Relaxed structures from a DFT study of these cases:
- interstitial H in TiSi2 (Cmcm)
- a neutral Si vacancy in TiSi2 (Cmcm); the lowest of the inequivalent Si sites
- H trapped at a vacancy of Si in TiSi2 (Cmcm); the lowest of the inequivalent Si sites
- a neutral Ti vacancy in TiSi2 (Cmcm)
- H trapped at a vacancy of Ti in TiSi2 (Cmcm)
- H migration by the interstitial mechanism in TiSi2 (Cmcm)

They can include metastable forms, forms that only their symmetry keeps from distorting, and reference structures, such as a clean host or a free molecule. Many lattices were held, and may come from another functional. Learned potentials proposed many of the starting structures, and made any amorphous part.

A supercell (1 H, 80 Si and 39 Ti atoms), relaxed in r2SCAN:
120
Lattice="-8.8213 6.7651 -7.1319 -8.8213 6.7651 7.1319 8.8213 6.7651 -7.1319" pbc="T T T"
Si -1.744 12.747 -11.589
Si 1.78 10.039 -9.823
Si -5.29 10.144 -9.805
Si -1.761 10.135 -9.808
Ti -3.512 12.13 -9.805
Ti 0.061 12.115 -9.789
Si -5.29 14.315 -9.808
Si -1.753 14.322 -9.807
H 1.822 11.639 -9.346
Ti -5.289 8.155 -8.011
Ti -1.769 8.156 -8.02
Ti 1.77 8.165 -8.018
Ti 5.288 8.173 -8.025
Si -3.529 10.149 -8.018
Si -0.02 10.124 -8.009
Si -7.055 10.152 -8.021
Si 3.55 10.204 -8.035
Si -5.289 12.742 -8.023
Si -1.749 12.748 -8.023
Ti -7.058 14.923 -8.031
Ti -3.524 14.924 -8.031
Si -5.293 16.905 -8.027
Ti 0.008 12.147 -6.251
Si -7.053 16.904 -6.252
Si -7.067 7.527 -6.229
Si -3.521 7.492 -6.209
Si -0.005 7.557 -6.24
Si 3.534 7.565 -6.24
Si 7.059 7.558 -6.243
Si -8.827 10.15 -6.247
Si -5.29 10.142 -6.233
Si -1.767 10.144 -6.235
Si 1.769 10.15 -6.239
Ti -7.058 12.141 -6.247
Ti -3.526 12.142 -6.243
Si -8.827 14.323 -6.244
Si -5.288 14.33 -6.244
Si -1.762 14.327 -6.239
Ti -8.813 18.908 -6.24
Si -0.015 5.981 -4.456
Si 3.533 5.977 -4.459
Ti -8.828 8.177 -4.455
Ti -5.289 8.173 -4.478
Ti 1.764 8.158 -4.455
Ti 5.297 8.159 -4.452
Si 0.001 10.149 -4.465
Si 3.528 10.14 -4.458
Si -10.585 10.153 -4.463
Si -7.061 10.159 -4.459
Si -3.526 10.154 -4.453
Si -8.828 12.735 -4.465
Si -5.291 12.737 -4.466
Si -1.759 12.748 -4.459
Ti -10.588 14.926 -4.463
Ti -7.052 14.918 -4.474
Ti -3.535 14.94 -4.457
Si -8.82 16.914 -4.46
Si -3.649 5.88 -4.397
Si -6.963 5.963 -4.433
Ti -1.762 8.167 -4.448
Si -5.292 17.004 -4.426
Si -3.563 3.438 -2.677
Si -0.006 3.383 -2.673
Ti -1.791 5.368 -2.673
Ti 1.76 5.369 -2.674
Si -3.568 7.477 -2.674
Si -7.025 7.554 -2.695
Si -0.008 7.559 -2.676
Si -12.345 10.145 -2.676
Si -5.293 10.147 -2.676
Si -1.766 10.149 -2.677
Si 1.76 10.145 -2.677
Si -8.821 10.153 -2.676
Ti -14.114 12.129 -2.676
Ti -10.583 12.137 -2.675
Ti -7.057 12.142 -2.675
Ti -3.528 12.144 -2.675
Ti -0.004 12.14 -2.678
Si -12.349 14.326 -2.674
Si -8.823 14.309 -2.677
Si -5.289 14.3 -2.677
Si -1.772 14.335 -2.674
Si -3.651 5.876 -0.954
Ti 0.001 1.398 -0.892
Si -1.762 3.387 -0.898
Si -0.015 5.981 -0.893
Si -6.979 6.059 -0.876
Ti -8.821 8.17 -0.899
Ti -5.294 8.171 -0.874
Ti -1.762 8.169 -0.902
Si 0 10.15 -0.889
Si -10.587 10.153 -0.886
Si -7.061 10.161 -0.895
Si -3.525 10.154 -0.897
Si -15.885 12.748 -0.9
Si -12.346 12.745 -0.9
Si -8.826 12.737 -0.887
Si -5.291 12.739 -0.886
Si -1.76 12.744 -0.893
Si -3.529 3.372 0.901
Ti -5.298 5.368 0.909
Ti -1.776 5.377 0.883
Si -3.521 7.492 0.857
Si -7.066 7.592 0.914
Si -12.355 10.138 0.884
Si -5.291 10.145 0.885
Si -1.763 10.146 0.887
Si -8.827 10.151 0.898
Ti -14.116 12.129 0.87
Ti -10.596 12.142 0.897
Ti -7.057 12.138 0.896
Ti -3.525 12.141 0.892
Si -7.063 5.994 2.678
Si -3.526 5.983 2.68
Ti -8.824 8.168 2.683
Ti -5.284 8.161 2.671
Si -10.586 10.153 2.682
Si -7.054 10.155 2.677
Si -3.525 10.151 2.67
Si -7.052 7.565 4.461
